Relaxed structures from a DFT study of interstitial F at the Σ3 (112)[1-10] symmetric tilt grain boundary in CsCl-type RhAl

They can include metastable forms and reference structures, such as a clean host or a free molecule. Learned potentials proposed many of the starting structures, and made any amorphous part.

A periodic cell (Al96FRh96), relaxed in r2SCAN with the first 24 atoms held:
193
Lattice="8.4246 5.159 0 -8.4246 5.159 0 0 0 29.5467" pbc="T T T"
Rh -2.107 2.631 0
Rh 2.106 2.631 0
Al -6.319 5.204 0
Al -2.106 5.204 0
Al 2.106 5.204 0
Al 6.318 5.204 0
Rh -2.106 7.79 0
Rh 2.106 7.79 0
Al 0 1.769 1.339
Al -4.212 6.928 1.339
Al 0 6.928 1.339
Al 4.212 6.928 1.339
Rh -4.213 4.329 1.374
Rh 0 4.329 1.374
Rh 4.213 4.329 1.374
Rh 0 9.488 1.374
Al 0 1.769 28.207
Rh -4.213 4.329 28.173
Rh 0 4.329 28.173
Rh 4.213 4.329 28.173
Al -4.212 6.928 28.207
Al 0 6.928 28.207
Al 4.212 6.928 28.207
Rh 0 9.488 28.173
Al -2.105 3.455 2.475
Al 2.107 3.455 2.474
Rh -6.317 6.048 2.504
Rh -2.105 6.049 2.504
Rh 2.107 6.048 2.504
Rh 6.319 6.049 2.504
Al -2.105 8.614 2.475
Al 2.107 8.613 2.473
Al 0.002 0.009 3.719
Al -4.209 5.168 3.719
Al 0.002 5.167 3.72
Al 4.215 5.167 3.72
Rh -4.21 2.581 3.767
Rh 0.002 2.582 3.767
Rh 4.214 2.582 3.767
Rh 0.002 7.74 3.767
Al -2.103 1.713 4.932
Al 2.109 1.713 4.931
Rh -6.315 4.295 4.938
Rh -2.103 4.297 4.942
Rh 2.109 4.296 4.942
Rh 6.321 4.297 4.942
Al -2.103 6.872 4.932
Al 2.109 6.87 4.931
Rh 0.003 0.842 6.159
Al -4.207 3.428 6.159
Al 0.004 3.429 6.161
Al 4.216 3.429 6.161
Rh -4.207 6.001 6.159
Rh 0.004 6.001 6.161
Rh 4.217 6.001 6.161
Al 0.003 8.588 6.159
Rh -2.1 2.559 7.365
Rh 2.112 2.556 7.363
Al -6.313 5.131 7.35
Al -2.101 5.138 7.37
Al 2.111 5.136 7.367
Al 6.324 5.138 7.37
Rh -2.102 7.718 7.365
Rh 2.111 7.714 7.362
Al 0.002 1.687 8.579
Rh -4.205 4.271 8.573
Rh 0.006 4.273 8.578
Rh 4.219 4.272 8.578
Al -4.202 6.846 8.58
Al 0.003 6.844 8.578
Al 4.222 6.844 8.577
Rh 0.006 9.43 8.573
Al -2.099 3.405 9.804
Al 2.114 3.424 9.79
Rh -6.311 5.969 9.761
Rh -2.101 5.976 9.791
Rh 2.114 5.979 9.793
Rh 6.328 5.976 9.79
Al 2.114 8.547 9.785
Al -2.098 8.564 9.804
Rh 0.008 2.532 10.977
Al -4.19 5.099 11.035
Al 0.02 5.11 11.035
Al 4.209 5.11 11.035
Rh -4.205 7.69 10.98
Rh -0.008 7.682 10.965
Rh 4.238 7.682 10.965
Al -0.006 10.259 11.036
Al 2.11 1.753 12.023
Rh -6.309 4.132 12.138
Rh -2.044 4.211 12.222
Rh 6.277 4.212 12.222
Al -2.151 1.683 12.263
Rh 2.116 4.232 12.264
Al -2.04 6.842 12.262
Al 2.116 6.822 12.27
Rh -0.227 0.786 13.378
Al -4.194 3.382 13.418
Rh -3.955 5.939 13.377
Rh 0.032 5.982 13.404
Rh 4.204 5.981 13.404
Al 0 8.543 13.419
Al 0.009 3.362 13.464
Al 4.222 3.363 13.463
F -6.29 6.151 13.643
Rh -2.123 2.563 14.8
Al -2.059 5.129 14.789
Al 6.296 5.13 14.788
Al 2.119 5.205 14.811
Rh -2.07 7.721 14.8
Rh 2.117 7.734 14.779
Rh 2.111 2.807 15.016
Al -6.315 5.028 15.047
Al -4.188 3.449 16.123
Al -0.009 8.607 16.125
Rh 0.021 0.88 16.172
Al -0.017 3.466 16.152
Al 4.244 3.466 16.151
Rh -4.215 6.038 16.172
Rh 0.007 6.053 16.17
Rh 4.224 6.054 16.17
Al -2.1 1.747 17.277
Al 2.114 1.757 17.311
Rh -2.099 4.313 17.312
Rh 6.327 4.313 17.312
Al -2.097 6.906 17.276
Al 2.115 6.904 17.285
Rh -6.311 4.289 17.374
Rh 2.114 4.355 17.374
Al 0.001 0.034 18.528
Al -4.2 5.193 18.528
Al 0.005 5.194 18.53
Al 4.222 5.194 18.53
Rh -4.204 2.616 18.576
Rh 0.003 2.614 18.581
Rh 4.224 2.614 18.581
Rh 0.007 7.775 18.576
Al -2.1 3.473 19.743
Al -2.1 8.632 19.742
Al 2.112 3.476 19.753
Rh -6.312 6.049 19.761
Rh -2.098 6.048 19.751
Rh 6.324 6.048 19.751
Rh 2.113 6.054 19.769
Al 2.112 8.623 19.774
Al 0.005 1.749 20.971
Rh -4.205 4.336 20.974
Rh 0.003 4.335 20.975
Rh 4.22 4.335 20.975
Al -4.206 6.908 20.971
Al 0.004 6.908 20.971
Al 4.219 6.908 20.971
Rh 0.003 9.495 20.974
Rh -2.102 2.609 22.179
Rh 2.111 2.611 22.183
Al -6.314 5.19 22.183
Al -2.101 5.19 22.179
Al 2.111 5.189 22.183
Al 6.322 5.19 22.179
Rh -2.102 7.768 22.179
Rh 2.111 7.768 22.188
Rh 0.003 0.885 23.388
Al -4.208 3.472 23.389
Al 0.003 3.472 23.388
Al 4.216 3.472 23.388
Rh -4.208 6.044 23.388
Rh 0.003 6.044 23.389
Rh 4.216 6.044 23.389
Al 0.002 8.631 23.389
Al -2.104 1.745 24.615
Al 2.109 1.745 24.616
Rh -6.316 4.329 24.606
Rh -2.104 4.329 24.605
Rh 2.109 4.329 24.606
Rh 6.321 4.329 24.605
Al -2.103 6.904 24.614
Al 2.109 6.903 24.619
Al 0.002 0.031 25.829
Rh -4.211 2.605 25.781
Rh 0.001 2.604 25.78
Rh 4.214 2.604 25.78
Al -4.21 5.19 25.829
Al 0.002 5.189 25.829
Al 4.214 5.189 25.829
Rh 0.001 7.764 25.781
Rh -6.317 6.061 27.043
Rh -2.105 6.061 27.043
Rh 2.107 6.061 27.044
Rh 6.319 6.061 27.043
Al -2.105 3.468 27.072
Al 2.107 3.468 27.072
Al -2.105 8.627 27.072
Al 2.107 8.627 27.073

A slab (Al96FRh96), relaxed in r2SCAN with the first 24 atoms held:
193
Lattice="8.4246 5.159 0 -8.4246 5.159 0 0 0 41.01" pbc="T T F"
Rh -4.213 4.344 18.525
Rh 0 4.344 18.525
Rh 4.213 4.344 18.525
Rh 0 9.503 18.525
Al 0 1.785 18.557
Al -4.212 6.944 18.557
Al 0 6.944 18.557
Al 4.212 6.944 18.557
Rh -2.107 2.648 19.896
Rh 2.106 2.648 19.896
Al -6.319 5.22 19.896
Al -2.106 5.22 19.896
Al 2.106 5.22 19.896
Al 6.318 5.22 19.896
Rh -2.106 7.807 19.896
Rh 2.106 7.807 19.896
Al 0 1.784 21.236
Al -4.212 6.943 21.236
Al 0 6.943 21.236
Al 4.212 6.943 21.236
Rh -4.213 4.344 21.27
Rh 0 4.344 21.27
Rh 4.213 4.344 21.27
Rh 0 9.503 21.27
Al -4.216 3.419 6.515
Al -0.004 3.419 6.515
Al 4.208 3.419 6.515
Al -0.004 8.578 6.515
Rh -0.004 0.829 6.59
Rh -4.216 5.988 6.59
Rh -0.004 5.988 6.59
Rh 4.208 5.988 6.59
Al -2.111 1.671 7.528
Al 2.102 1.671 7.528
Al -2.111 6.83 7.528
Al 2.102 6.83 7.528
Rh -6.322 4.227 7.654
Rh -2.11 4.227 7.654
Rh 2.102 4.227 7.654
Rh 6.314 4.227 7.654
Rh -0.006 2.565 8.917
Al -4.218 5.15 8.86
Al -0.005 5.15 8.86
Al 4.207 5.15 8.86
Rh -4.218 7.724 8.917
Rh -0.006 7.724 8.917
Rh 4.207 7.724 8.917
Al -0.006 10.309 8.86
Al -2.112 3.437 10.04
Al 2.101 3.437 10.04
Al -2.112 8.596 10.04
Al 2.101 8.596 10.04
Rh -6.324 6.02 10.103
Rh -2.112 6.02 10.103
Rh 2.101 6.02 10.103
Rh 6.313 6.02 10.103
Al -0.005 1.719 11.296
Rh -4.217 4.298 11.306
Rh -0.005 4.298 11.306
Rh 4.207 4.298 11.306
Al -4.217 6.878 11.296
Al -0.005 6.878 11.296
Al 4.207 6.878 11.296
Rh -0.005 9.457 11.306
Rh -2.111 2.598 12.523
Rh 2.101 2.598 12.523
Al -6.323 5.169 12.502
Al -2.11 5.17 12.502
Al 2.102 5.17 12.502
Al 6.314 5.17 12.502
Rh -2.111 7.756 12.523
Rh 2.101 7.756 12.523
Rh -0.004 0.872 13.723
Al -4.216 3.459 13.722
Al -0.003 3.459 13.722
Al 4.209 3.459 13.722
Rh -4.216 6.031 13.722
Rh -0.004 6.031 13.723
Rh 4.209 6.031 13.723
Al -0.004 8.618 13.722
Al -2.109 1.741 14.949
Al 2.103 1.741 14.949
Rh -6.321 4.328 14.946
Rh -2.109 4.328 14.946
Rh 2.104 4.327 14.946
Rh 6.316 4.328 14.946
Al -2.109 6.9 14.949
Al 2.103 6.9 14.949
Rh -4.214 2.605 16.124
Rh -0.002 2.605 16.124
Rh 4.21 2.605 16.124
Rh -0.002 7.764 16.124
Al -0.002 0.032 16.17
Al -4.214 5.191 16.169
Al -0.002 5.191 16.17
Al 4.21 5.191 16.17
Al -2.107 3.475 17.414
Al 2.106 3.475 17.414
Rh -6.319 6.068 17.388
Rh -2.107 6.068 17.388
Rh 2.105 6.068 17.388
Rh 6.317 6.068 17.388
Al -2.107 8.634 17.414
Al 2.105 8.634 17.414
Al -2.107 3.475 22.377
Al 2.105 3.475 22.377
Rh -6.32 6.069 22.406
Rh -2.107 6.068 22.406
Rh 2.105 6.068 22.406
Rh 6.317 6.068 22.406
Al -2.107 8.634 22.377
Al 2.105 8.634 22.377
Al -0.002 0.033 23.624
Al -4.215 5.192 23.624
Al -0.002 5.191 23.624
Al 4.21 5.191 23.624
Rh -4.214 2.606 23.671
Rh -0.002 2.607 23.671
Rh 4.21 2.607 23.671
Rh -0.002 7.765 23.671
Al -2.109 1.74 24.84
Al 2.103 1.741 24.843
Rh -6.322 4.325 24.849
Al -2.11 6.899 24.84
Al 2.103 6.899 24.84
Rh -2.109 4.324 24.85
Rh 2.103 4.324 24.851
Rh 6.315 4.324 24.85
Rh -0.005 0.877 26.069
Al -4.217 3.461 26.072
Al -0.004 3.461 26.075
Al 4.207 3.461 26.075
Rh -4.217 6.036 26.069
Rh -0.004 6.035 26.07
Rh 4.207 6.035 26.069
Al -0.005 8.62 26.072
Rh -2.111 2.591 27.278
Rh 2.1 2.594 27.283
Al -6.324 5.174 27.282
Al -2.111 5.171 27.281
Al 2.1 5.171 27.284
Al 6.311 5.171 27.281
Rh -2.112 7.75 27.278
Rh 2.101 7.751 27.276
Al -0.006 1.726 28.508
Rh -4.219 4.313 28.484
Rh -0.005 4.311 28.491
Rh 4.203 4.312 28.49
Al -4.22 6.885 28.508
Al -0.006 6.884 28.506
Al 4.205 6.884 28.506
Rh -0.007 9.472 28.485
Al -2.112 3.433 29.71
Al 2.099 3.442 29.74
Rh -6.326 6.021 29.7
Rh -2.113 6.014 29.698
Rh 2.099 6.016 29.701
Rh 6.31 6.014 29.698
Al -2.115 8.592 29.71
Al 2.099 8.595 29.708
Rh -0.008 2.574 30.908
Rh 4.204 2.575 30.907
Rh -0.009 7.735 30.898
Rh 4.205 7.735 30.898
Al -4.218 5.151 30.96
Al 0.002 5.152 30.975
Al 4.194 5.152 30.974
Al -0.01 10.31 30.961
Al -2.124 1.703 32.147
Rh -6.326 4.284 32.074
Rh -2.107 4.279 32.083
Rh 2.098 4.288 32.144
Rh 6.304 4.279 32.083
Al -2.104 6.862 32.147
Al 2.098 1.702 32.167
Al 2.098 6.866 32.154
Rh -0.028 0.771 33.337
Rh -4.198 5.931 33.335
Rh 0.011 5.937 33.358
Rh 4.187 5.937 33.357
Al -4.208 3.383 33.458
Al 0.014 3.373 33.462
Al 4.184 3.373 33.46
Al -0.018 8.541 33.459
Rh -2.105 2.55 34.411
Rh -2.121 7.709 34.412
Rh 2.1 7.764 34.407
Rh 2.101 2.432 34.458
Al -6.325 5.143 34.493
Al -2.085 5.135 34.489
Al 6.282 5.136 34.489
Al 2.098 5.232 34.648
F 2.101 4.361 36.103

A slab (Al96FRh96), relaxed in r2SCAN with the first 24 atoms held:
193
Lattice="8.4246 5.159 0 -8.4246 5.159 0 0 0 41.01" pbc="T T F"
Rh -4.213 4.344 18.525
Rh 0 4.344 18.525
Rh 4.213 4.344 18.525
Rh 0 9.503 18.525
Al 0 1.785 18.557
Al -4.212 6.944 18.557
Al 0 6.944 18.557
Al 4.212 6.944 18.557
Rh -2.107 2.648 19.896
Rh 2.106 2.648 19.896
Al -6.319 5.22 19.896
Al -2.106 5.22 19.896
Al 2.106 5.22 19.896
Al 6.318 5.22 19.896
Rh -2.106 7.807 19.896
Rh 2.106 7.807 19.896
Al 0 1.784 21.236
Al -4.212 6.943 21.236
Al 0 6.943 21.236
Al 4.212 6.943 21.236
Rh -4.213 4.344 21.27
Rh 0 4.344 21.27
Rh 4.213 4.344 21.27
Rh 0 9.503 21.27
F -0.009 2.641 4.904
Al -0.007 3.513 6.36
Rh -0.003 0.713 6.548
Al -4.189 3.418 6.517
Al 4.178 3.418 6.517
Al -0.005 8.584 6.513
Rh -4.225 5.992 6.594
Rh -0.005 6.046 6.599
Rh 4.215 5.992 6.594
Al -2.09 1.655 7.545
Al 2.08 1.655 7.546
Al -2.123 6.824 7.547
Al 2.112 6.825 7.547
Rh -2.094 4.22 7.65
Rh 2.083 4.22 7.65
Rh -6.303 4.213 7.673
Rh 6.292 4.213 7.671
Al -0.006 10.303 8.841
Rh -0.007 2.571 8.863
Al -4.208 5.145 8.86
Al -0.007 5.149 8.853
Al 4.196 5.145 8.86
Rh -4.225 7.721 8.924
Rh -0.006 7.726 8.932
Rh 4.213 7.721 8.924
Al -2.102 3.435 10.035
Al 2.089 3.435 10.035
Al -2.114 8.593 10.049
Al 2.102 8.593 10.049
Rh -6.325 6.017 10.1
Rh -2.113 6.019 10.108
Rh 2.101 6.019 10.108
Rh 6.313 6.017 10.099
Al -0.006 1.726 11.268
Rh -4.217 4.297 11.308
Rh -0.006 4.3 11.305
Rh 4.206 4.297 11.308
Al -4.22 6.876 11.298
Al -0.006 6.88 11.3
Al 4.208 6.876 11.298
Rh -0.006 9.464 11.306
Rh -2.109 2.596 12.52
Rh 2.099 2.596 12.52
Al -6.324 5.17 12.502
Al -2.111 5.168 12.504
Al 2.101 5.168 12.504
Al 6.314 5.17 12.502
Rh -2.112 7.756 12.526
Rh 2.101 7.756 12.527
Rh -0.004 0.875 13.718
Al -4.215 3.459 13.721
Al -0.004 3.459 13.718
Al 4.207 3.459 13.721
Rh -4.217 6.031 13.724
Rh -0.004 6.032 13.726
Rh 4.209 6.031 13.724
Al -0.004 8.621 13.72
Al -2.108 1.741 14.947
Al 2.102 1.741 14.947
Rh -6.322 4.328 14.947
Rh -2.109 4.327 14.947
Rh 2.103 4.327 14.947
Rh 6.315 4.328 14.947
Al -2.11 6.901 14.95
Al 2.103 6.9 14.95
Rh -4.214 2.606 16.124
Rh -0.002 2.606 16.123
Rh 4.21 2.606 16.124
Rh -0.002 7.765 16.124
Al -0.002 0.033 16.167
Al -4.215 5.191 16.169
Al -0.002 5.191 16.17
Al 4.21 5.191 16.169
Al -2.107 3.475 17.414
Al 2.105 3.475 17.414
Rh -6.32 6.069 17.387
Rh -2.107 6.069 17.388
Rh 2.105 6.069 17.388
Rh 6.317 6.069 17.387
Al -2.107 8.635 17.414
Al 2.105 8.635 17.414
Al -2.107 3.475 22.377
Al 2.105 3.475 22.377
Rh -6.32 6.069 22.406
Rh -2.107 6.069 22.406
Rh 2.105 6.069 22.406
Rh 6.317 6.069 22.406
Al -2.107 8.634 22.377
Al 2.105 8.634 22.377
Al -0.002 0.033 23.625
Al -4.215 5.192 23.625
Al -0.002 5.192 23.625
Al 4.21 5.192 23.625
Rh -4.214 2.607 23.671
Rh -0.002 2.607 23.671
Rh 4.21 2.607 23.671
Rh -0.002 7.766 23.671
Al -2.109 1.741 24.841
Al 2.103 1.741 24.841
Al -2.109 6.9 24.841
Al 2.103 6.9 24.841
Rh -6.322 4.325 24.851
Rh -2.109 4.325 24.851
Rh 2.103 4.325 24.851
Rh 6.315 4.325 24.851
Rh -0.004 0.877 26.07
Al -4.216 3.462 26.075
Al -0.004 3.462 26.075
Al 4.208 3.462 26.075
Rh -4.217 6.037 26.07
Rh -0.004 6.036 26.071
Rh 4.208 6.036 26.07
Al -0.004 8.621 26.075
Rh -2.111 2.592 27.28
Rh 2.101 2.592 27.28
Al -6.324 5.172 27.281
Al -2.112 5.173 27.281
Al 2.101 5.173 27.281
Al 6.313 5.173 27.281
Rh -2.111 7.751 27.28
Rh 2.101 7.751 27.28
Al -0.006 1.727 28.509
Rh -4.219 4.315 28.489
Rh -0.007 4.314 28.489
Rh 4.206 4.315 28.489
Al -4.218 6.886 28.509
Al -0.006 6.886 28.509
Al 4.206 6.886 28.509
Rh -0.007 9.473 28.489
Al -2.113 3.436 29.714
Al 2.099 3.436 29.714
Rh -6.325 6.016 29.702
Rh -2.113 6.016 29.702
Rh 2.099 6.016 29.702
Rh 6.311 6.016 29.702
Al -2.113 8.595 29.714
Al 2.099 8.595 29.714
Rh -0.008 2.579 30.906
Rh 4.205 2.579 30.906
Rh -0.008 7.738 30.906
Rh 4.205 7.738 30.906
Al -4.22 5.156 30.972
Al -0.008 5.155 30.972
Al 4.205 5.156 30.972
Al 8.417 5.156 30.972
Rh -6.326 4.283 32.092
Rh -2.114 4.283 32.092
Rh 2.098 4.283 32.092
Rh 6.311 4.283 32.092
Al -2.114 1.709 32.151
Al 2.099 1.709 32.151
Al -2.114 6.868 32.151
Al 2.099 6.868 32.151
Rh -0.006 0.787 33.357
Rh -4.218 5.946 33.357
Rh -0.006 5.946 33.357
Rh 4.206 5.946 33.357
Al -4.219 3.39 33.481
Al -0.007 3.39 33.481
Al 4.205 3.39 33.481
Al -0.007 8.549 33.481
Rh -2.112 2.549 34.42
Rh 2.1 2.549 34.42
Rh -2.112 7.708 34.42
Rh 2.1 7.708 34.42
Al -6.324 5.138 34.494
Al -2.112 5.138 34.494
Al 2.1 5.138 34.494
Al 6.313 5.138 34.494

A slab (Al96FRh96), relaxed in r2SCAN with the first 24 atoms held:
193
Lattice="8.4246 5.159 0 -8.4246 5.159 0 0 0 41.01" pbc="T T F"
Rh -4.213 4.344 18.525
Rh 0 4.344 18.525
Rh 4.213 4.344 18.525
Rh 0 9.503 18.525
Al 0 1.785 18.557
Al -4.212 6.944 18.557
Al 0 6.944 18.557
Al 4.212 6.944 18.557
Rh -2.107 2.648 19.896
Rh 2.106 2.648 19.896
Al -6.319 5.22 19.896
Al -2.106 5.22 19.896
Al 2.106 5.22 19.896
Al 6.318 5.22 19.896
Rh -2.106 7.807 19.896
Rh 2.106 7.807 19.896
Al 0 1.784 21.236
Al -4.212 6.943 21.236
Al 0 6.943 21.236
Al 4.212 6.943 21.236
Rh -4.213 4.344 21.27
Rh 0 4.344 21.27
Rh 4.213 4.344 21.27
Rh 0 9.503 21.27
Al -4.217 3.422 6.513
Al -0.005 3.421 6.513
Al 4.207 3.422 6.513
Al -0.005 8.581 6.513
Rh -0.005 0.832 6.587
Rh -4.217 5.991 6.587
Rh -0.005 5.991 6.587
Rh 4.207 5.991 6.587
Al -2.112 1.674 7.526
Al 2.1 1.674 7.526
Al -2.112 6.832 7.526
Al 2.1 6.832 7.526
Rh -6.324 4.229 7.651
Rh -2.111 4.23 7.651
Rh 2.101 4.229 7.651
Rh 6.313 4.229 7.651
Rh -0.007 2.567 8.915
Al -4.219 5.153 8.858
Al -0.007 5.153 8.858
Al 4.206 5.153 8.858
Rh -4.219 7.726 8.915
Rh -0.007 7.726 8.915
Rh 4.205 7.726 8.915
Al -0.007 10.312 8.858
Al -2.113 3.439 10.038
Al 2.099 3.439 10.038
Al -2.113 8.598 10.038
Al 2.099 8.598 10.038
Rh -6.325 6.022 10.101
Rh -2.113 6.022 10.101
Rh 2.1 6.022 10.101
Rh 6.312 6.022 10.101
Al -0.006 1.721 11.295
Rh -4.218 4.3 11.304
Rh -0.006 4.3 11.304
Rh 4.206 4.3 11.304
Al -4.218 6.88 11.295
Al -0.006 6.88 11.295
Al 4.207 6.88 11.295
Rh -0.006 9.459 11.304
Rh -2.112 2.599 12.522
Rh 2.101 2.599 12.522
Al -6.324 5.171 12.501
Al -2.111 5.171 12.501
Al 2.101 5.171 12.501
Al 6.313 5.171 12.501
Rh -2.112 7.758 12.522
Rh 2.101 7.758 12.522
Rh -0.004 0.874 13.722
Al -4.216 3.461 13.721
Al -0.004 3.461 13.721
Al 4.208 3.461 13.721
Rh -4.217 6.032 13.722
Rh -0.004 6.032 13.721
Rh 4.208 6.032 13.721
Al -0.004 8.62 13.721
Al -2.109 1.742 14.948
Al 2.103 1.742 14.948
Rh -6.322 4.329 14.946
Rh -2.109 4.329 14.946
Rh 2.103 4.329 14.946
Rh 6.315 4.329 14.946
Al -2.109 6.901 14.948
Al 2.103 6.901 14.948
Rh -4.214 2.606 16.123
Rh -0.002 2.606 16.123
Rh 4.21 2.606 16.123
Rh -0.002 7.765 16.123
Al -0.002 0.033 16.169
Al -4.215 5.192 16.169
Al -0.002 5.192 16.169
Al 4.21 5.192 16.169
Al -2.107 3.476 17.414
Al 2.105 3.476 17.414
Rh -6.32 6.069 17.387
Rh -2.107 6.069 17.387
Rh 2.105 6.069 17.387
Rh 6.317 6.069 17.387
Al -2.107 8.635 17.413
Al 2.105 8.635 17.413
Al -2.107 3.474 22.377
Al 2.105 3.475 22.377
Rh -6.319 6.068 22.407
Rh -2.107 6.068 22.407
Rh 2.105 6.068 22.407
Rh 6.317 6.068 22.407
Al -2.107 8.633 22.377
Al 2.105 8.633 22.378
Al -0.002 0.031 23.625
Al -4.215 5.19 23.625
Al -0.002 5.191 23.625
Al 4.21 5.191 23.625
Rh -4.214 2.606 23.672
Rh -0.002 2.605 23.671
Rh 4.21 2.605 23.671
Rh -0.002 7.765 23.672
Al -2.109 1.739 24.841
Al 2.103 1.739 24.841
Al -2.109 6.897 24.841
Al 2.103 6.899 24.844
Rh -6.321 4.323 24.852
Rh -2.109 4.323 24.851
Rh 2.103 4.323 24.85
Rh 6.316 4.323 24.851
Rh -0.004 0.874 26.071
Al -4.217 3.459 26.076
Al -0.004 3.46 26.073
Al 4.209 3.459 26.073
Rh -4.217 6.033 26.07
Rh -0.004 6.034 26.07
Rh 4.208 6.034 26.07
Al -0.003 8.618 26.076
Rh -2.112 2.589 27.279
Rh 2.101 2.59 27.277
Al -6.324 5.169 27.285
Al -2.113 5.169 27.282
Al 2.101 5.172 27.283
Al 6.315 5.169 27.282
Rh -2.111 7.748 27.279
Rh 2.101 7.75 27.285
Al -0.005 1.722 28.508
Rh -4.221 4.309 28.492
Rh -0.007 4.31 28.486
Rh 4.206 4.31 28.486
Al -4.218 6.881 28.508
Al -0.005 6.883 28.51
Al 4.206 6.883 28.51
Rh -0.004 9.468 28.492
Al -2.114 3.43 29.712
Al 2.099 3.433 29.71
Rh -6.325 6.013 29.703
Rh -2.114 6.011 29.7
Rh 2.099 6.018 29.701
Rh 6.313 6.011 29.699
Al -2.111 8.589 29.712
Al 2.1 8.598 29.742
Rh -0.008 2.573 30.9
Rh -4.219 7.731 30.9
Rh -0.006 7.73 30.91
Rh 4.205 7.73 30.909
Al -4.23 5.148 30.976
Al -0.009 5.148 30.962
Al 4.207 5.148 30.962
Al 0.004 10.308 30.976
Al -2.103 1.699 32.15
Rh -6.326 4.284 32.147
Rh -2.12 4.276 32.085
Rh 2.099 4.28 32.076
Rh 6.318 4.275 32.085
Al 2.099 1.703 32.157
Al -2.123 6.858 32.15
Al 2.099 6.857 32.169
Rh -0.027 5.927 33.339
Rh 4.228 5.927 33.337
Rh 0.012 0.774 33.36
Rh -4.237 5.933 33.36
Al -4.239 3.369 33.463
Al -0.017 3.379 33.461
Al 4.217 3.38 33.461
Al 0.015 8.528 33.465
Rh -2.12 2.547 34.415
Rh 2.101 2.601 34.411
Rh -2.104 7.705 34.415
Al -2.141 5.132 34.492
Al 2.1 5.139 34.496
Al 6.341 5.132 34.492
Rh 2.102 7.586 34.461
Al -6.326 5.226 34.652
F -6.327 4.358 36.109
